Relaxed point defects in Mg3FePt12 (P4/mmm)

Each is one defect in a periodic cell, named by the atoms that it adds and removes. Nearby atoms may have rearranged, and its site needn't be the most stable one. Unless it was free, the lattice is the bulk crystal's, which may come from another functional.

One Mg vacancy (Fe10Mg29Pt120, net moment 0.7 μB), relaxed in r2SCAN:
159
Lattice="-3.9197 7.8395 0 7.8395 3.9197 0 0 0 -31.3078" pbc="T T T"
Mg 0 0 -31.303
Pt 1.953 1.953 -31.284
Mg -0.003 3.908 -31.281
Mg 3.932 3.916 -31.281
Pt -1.966 5.886 -31.284
Pt 1.96 5.88 -31.285
Pt 5.886 5.873 -31.284
Mg -0.012 7.843 -31.281
Mg 3.923 7.852 -31.281
Pt 1.966 9.806 -31.284
Pt -0.004 1.926 -29.297
Pt 3.92 1.96 -29.321
Pt -1.96 3.92 -29.321
Pt 1.95 3.913 -29.325
Pt 5.913 3.916 -29.297
Pt -0.007 5.89 -29.325
Pt 3.927 5.869 -29.325
Pt -1.993 7.844 -29.297
Pt 1.97 7.846 -29.325
Pt 3.924 9.833 -29.297
Pt 1.92 1.927 -27.367
Mg -0.021 3.94 -27.378
Mg 3.9 3.899 -27.378
Pt 5.912 5.84 -27.367
Pt -1.993 5.919 -27.367
Pt 1.96 5.88 -27.365
Mg 3.94 7.819 -27.378
Mg 0.02 7.86 -27.378
Pt 2 9.832 -27.367
Pt -0.004 1.934 -25.418
Pt 3.92 1.96 -25.395
Pt -1.96 3.92 -25.395
Pt 1.949 3.913 -25.393
Pt 5.906 3.916 -25.418
Pt -0.007 5.891 -25.393
Pt 3.927 5.869 -25.393
Pt -1.986 7.843 -25.418
Pt 1.971 7.846 -25.393
Pt 3.923 9.826 -25.418
Fe 0 0 -23.503
Pt 1.952 1.951 -23.503
Fe -0.001 3.908 -23.506
Fe 3.932 3.918 -23.506
Pt -1.968 5.887 -23.503
Pt 1.96 5.88 -23.503
Pt 5.888 5.872 -23.503
Fe -0.012 7.841 -23.506
Fe 3.921 7.852 -23.506
Pt 1.967 9.808 -23.503
Pt 0.001 1.96 -21.597
Pt 3.92 1.96 -21.604
Pt -1.96 3.92 -21.604
Pt 1.962 3.919 -21.605
Pt 5.88 3.921 -21.597
Pt -0.001 5.878 -21.605
Pt 3.921 5.881 -21.605
Pt -1.96 7.839 -21.597
Pt 1.958 7.841 -21.605
Pt 3.919 9.8 -21.597
Mg 0 0 -19.591
Pt 1.962 1.961 -19.612
Mg 0.001 3.92 -19.595
Mg 3.919 3.921 -19.595
Pt -1.959 5.878 -19.612
Pt 1.96 5.88 -19.616
Pt 5.878 5.882 -19.612
Mg 0.001 7.838 -19.595
Mg 3.919 7.839 -19.595
Pt 1.958 9.798 -19.612
Pt 0 1.96 -17.633
Pt 3.92 1.96 -17.632
Pt -1.96 3.92 -17.632
Pt 1.96 3.92 -17.633
Pt 5.879 3.92 -17.633
Pt 0.001 5.88 -17.633
Pt 3.919 5.879 -17.633
Pt -1.959 7.839 -17.633
Pt 1.96 7.839 -17.633
Pt 3.92 9.799 -17.633
Mg 0 0 -15.662
Pt 1.96 1.96 -15.662
Mg 0 3.92 -15.661
Mg 3.92 3.92 -15.661
Pt -1.96 5.88 -15.662
Pt 1.96 5.88 -15.661
Pt 5.88 5.879 -15.662
Mg 0 7.839 -15.661
Mg 3.92 7.839 -15.661
Pt 1.96 9.799 -15.662
Pt 0 1.96 -13.691
Pt 3.92 1.96 -13.691
Pt -1.96 3.92 -13.691
Pt 1.96 3.92 -13.691
Pt 5.88 3.92 -13.691
Pt 0 5.879 -13.691
Pt 3.92 5.88 -13.691
Pt -1.96 7.84 -13.691
Pt 1.96 7.839 -13.691
Pt 3.92 9.799 -13.691
Mg 0 0 -11.728
Pt 1.96 1.96 -11.712
Mg 0 3.92 -11.728
Mg 3.92 3.92 -11.728
Pt -1.96 5.88 -11.712
Pt 1.96 5.88 -11.712
Pt 5.88 5.879 -11.712
Mg 0 7.84 -11.728
Mg 3.92 7.84 -11.728
Pt 1.96 9.799 -11.712
Pt 0 1.96 -9.722
Pt 3.92 1.96 -9.721
Pt -1.96 3.92 -9.721
Pt 1.96 3.92 -9.722
Pt 5.88 3.92 -9.722
Pt 0 5.879 -9.722
Pt 3.92 5.88 -9.722
Pt -1.96 7.84 -9.722
Pt 1.96 7.84 -9.722
Pt 3.92 9.799 -9.722
Fe 0 0 -7.819
Pt 1.96 1.96 -7.819
Fe 0 3.92 -7.82
Fe 3.92 3.92 -7.82
Pt -1.96 5.88 -7.819
Pt 1.96 5.88 -7.821
Pt 5.88 5.879 -7.819
Fe 0 7.839 -7.82
Fe 3.92 7.839 -7.82
Pt 1.96 9.799 -7.819
Pt 0 1.96 -5.918
Pt 3.92 1.96 -5.919
Pt -1.96 3.92 -5.919
Pt 1.96 3.92 -5.918
Pt 5.879 3.92 -5.918
Pt 0.001 5.88 -5.918
Pt 3.919 5.88 -5.918
Pt -1.959 7.839 -5.918
Pt 1.96 7.839 -5.918
Pt 3.92 9.799 -5.918
Mg 0 0 -3.916
Pt 1.962 1.961 -3.927
Mg 0.001 3.92 -3.912
Mg 3.919 3.921 -3.912
Pt -1.959 5.878 -3.927
Pt 1.96 5.88 -3.923
Pt 5.879 5.882 -3.927
Mg 0 7.838 -3.912
Mg 3.918 7.839 -3.912
Pt 1.958 9.798 -3.927
Pt 0.001 1.96 -1.952
Pt 5.88 3.921 -1.952
Pt -1.96 7.839 -1.952
Pt 3.919 9.799 -1.952
Pt 3.92 1.96 -1.948
Pt -1.96 3.92 -1.948
Pt 1.963 3.919 -1.945
Pt -0.001 5.877 -1.945
Pt 3.92 5.882 -1.945
Pt 1.957 7.84 -1.945
